Relaxed structures from a DFT study of N(CH3)2 adsorbed on Si-terminated C49-TiSi2(021) (axes a < c < b)

They can include metastable forms and reference structures, such as a clean host or a free molecule. Learned potentials proposed many of the starting structures, and made any amorphous part.

A slab (C2H6NSi60Ti30), relaxed in rev-vdW-DF2 with the first 50 atoms held:
99
Lattice="11.7086 0 0 -1.6479 11.592 0 0 0 25" pbc="T T F"
Si 1.822 2.099 6
Si 10.859 4.418 6
Si 8.188 6.736 6
Si 5.517 9.055 6
Si 2.845 11.373 6
Si 8.806 2.053 6.371
Si 6.135 4.371 6.371
Si 3.464 6.689 6.371
Si 0.793 9.008 6.371
Si 9.83 11.326 6.371
Ti 7.108 0.096 7.026
Ti 4.437 2.414 7.026
Ti 1.766 4.732 7.026
Ti -0.906 7.051 7.026
Ti 8.132 9.369 7.026
Ti 11.299 2.226 7.299
Ti 8.627 4.544 7.299
Ti 5.956 6.863 7.299
Ti 3.285 9.181 7.299
Ti 0.614 11.499 7.299
Si 9.6 0.269 7.954
Si 6.929 2.587 7.954
Si 4.258 4.906 7.954
Si 1.586 7.224 7.954
Si -1.085 9.543 7.954
Si 4.876 0.222 8.325
Si 2.205 2.541 8.325
Si -0.466 4.859 8.325
Si 8.571 7.177 8.325
Si 5.9 9.496 8.325
Si 0.732 0.844 9.162
Si 9.77 3.162 9.162
Si 7.098 5.481 9.162
Si 4.427 7.799 9.162
Si 1.756 10.117 9.162
Si 7.717 0.797 9.533
Si 5.045 3.115 9.533
Si 2.374 5.434 9.533
Si -0.297 7.752 9.533
Si 8.74 10.07 9.533
Ti 3.347 1.158 10.188
Ti 0.676 3.477 10.188
Ti 9.713 5.795 10.188
Ti 7.042 8.114 10.188
Ti 4.371 10.432 10.188
Ti 10.209 0.97 10.46
Ti 7.538 3.289 10.46
Ti 4.866 5.607 10.46
Ti 2.195 7.926 10.46
Ti -0.476 10.244 10.46
Si 3.17 3.66 11.126
Si 0.493 5.978 11.127
Si 9.544 8.285 11.127
Si 6.872 10.608 11.126
Si 5.852 1.347 11.152
Si 1.137 1.317 11.505
Si 10.173 3.637 11.508
Si 7.512 5.947 11.508
Si 4.838 8.267 11.505
Si 2.138 10.558 11.492
Si 8.695 1.94 12.331
Si 6.04 4.245 12.331
Si 3.365 6.573 12.32
Si 0.686 8.885 12.333
Si 9.728 11.212 12.32
Si 3.91 1.846 12.823
Si 1.232 4.163 12.77
Si 10.284 6.453 12.809
Si 7.643 8.761 12.769
Si 4.971 11.087 12.822
Ti 11.241 2.171 13.312
Ti 8.571 4.48 13.337
Ti 5.909 6.798 13.311
Ti 3.244 9.105 13.335
Ti 0.543 11.449 13.336
Ti 3.768 4.373 13.594
Ti 1.111 6.681 13.61
Ti 10.153 8.995 13.61
Ti 7.494 11.301 13.594
Ti 6.446 2.03 13.734
Si 4.69 0.008 14.266
Si 2.028 2.475 14.312
Si 5.86 9.311 14.311
Si -0.551 4.755 14.367
Si 8.48 7.079 14.367
Si 8.922 2.141 14.638
Si 6.207 4.498 14.638
Si 3.542 6.781 14.638
Si 9.908 11.417 14.638
Si 0.871 9.099 14.654
N 5.537 0.98 15.587
H 3.964 2.396 15.909
H 5.506 11.206 15.908
C 6.449 0.227 16.48
C 4.67 1.784 16.481
H 7.028 0.945 17.082
H 5.305 2.457 17.078
H 4.101 1.124 17.162
H 4.224 11.162 17.156

A slab (C2H6NSi60Ti30), relaxed in rev-vdW-DF2 with the first 50 atoms held:
99
Lattice="11.7086 0 0 -1.6479 11.592 0 0 0 25" pbc="T T F"
Si 1.822 2.099 6
Si 10.859 4.418 6
Si 8.188 6.736 6
Si 5.517 9.055 6
Si 2.845 11.373 6
Si 8.806 2.053 6.371
Si 6.135 4.371 6.371
Si 3.464 6.689 6.371
Si 0.793 9.008 6.371
Si 9.83 11.326 6.371
Ti 7.108 0.096 7.026
Ti 4.437 2.414 7.026
Ti 1.766 4.732 7.026
Ti -0.906 7.051 7.026
Ti 8.132 9.369 7.026
Ti 11.299 2.226 7.299
Ti 8.627 4.544 7.299
Ti 5.956 6.863 7.299
Ti 3.285 9.181 7.299
Ti 0.614 11.499 7.299
Si 9.6 0.269 7.954
Si 6.929 2.587 7.954
Si 4.258 4.906 7.954
Si 1.586 7.224 7.954
Si -1.085 9.543 7.954
Si 4.876 0.222 8.325
Si 2.205 2.541 8.325
Si -0.466 4.859 8.325
Si 8.571 7.177 8.325
Si 5.9 9.496 8.325
Si 0.732 0.844 9.162
Si 9.77 3.162 9.162
Si 7.098 5.481 9.162
Si 4.427 7.799 9.162
Si 1.756 10.117 9.162
Si 7.717 0.797 9.533
Si 5.045 3.115 9.533
Si 2.374 5.434 9.533
Si -0.297 7.752 9.533
Si 8.74 10.07 9.533
Ti 3.347 1.158 10.188
Ti 0.676 3.477 10.188
Ti 9.713 5.795 10.188
Ti 7.042 8.114 10.188
Ti 4.371 10.432 10.188
Ti 10.209 0.97 10.46
Ti 7.538 3.289 10.46
Ti 4.866 5.607 10.46
Ti 2.195 7.926 10.46
Ti -0.476 10.244 10.46
Si 5.849 1.33 11.127
Si 3.177 3.653 11.126
Si 9.536 8.296 11.126
Si 6.859 10.615 11.127
Si 0.509 5.984 11.152
Si 1.143 1.311 11.505
Si 10.152 3.602 11.492
Si 7.504 5.954 11.505
Si 4.83 8.274 11.508
Si 2.169 10.583 11.508
Si 8.7 1.93 12.333
Si 6.034 4.256 12.32
Si 3.353 6.577 12.331
Si 0.697 8.882 12.331
Si 9.731 11.21 12.32
Si 3.948 1.805 12.769
Si 1.277 4.13 12.823
Si 10.276 6.483 12.823
Si 7.597 8.8 12.769
Si 4.941 11.09 12.809
Ti 11.258 2.148 13.335
Ti 8.557 4.494 13.336
Ti 5.899 6.807 13.312
Ti 3.228 9.117 13.337
Ti 0.567 11.435 13.312
Ti 6.458 2.04 13.61
Ti 3.8 4.345 13.594
Ti 10.133 9.01 13.594
Ti 7.476 11.318 13.61
Ti 1.103 6.667 13.733
Si 2.167 2.354 14.312
Si -0.654 4.644 14.264
Si 8.393 7.113 14.312
Si 4.784 0.124 14.367
Si 5.815 9.391 14.367
Si 6.214 4.461 14.638
Si 3.58 6.777 14.638
Si 0.864 9.134 14.638
Si 9.908 11.417 14.638
Si 8.885 2.143 14.654
N 0.192 5.617 15.585
H 1.808 4.252 15.91
H 10.33 7.035 15.902
C 1.104 4.867 16.48
C -0.68 6.417 16.476
H 1.683 5.587 17.08
H 10.452 5.755 17.148
H -0.049 7.086 17.083
H 0.527 4.214 17.159
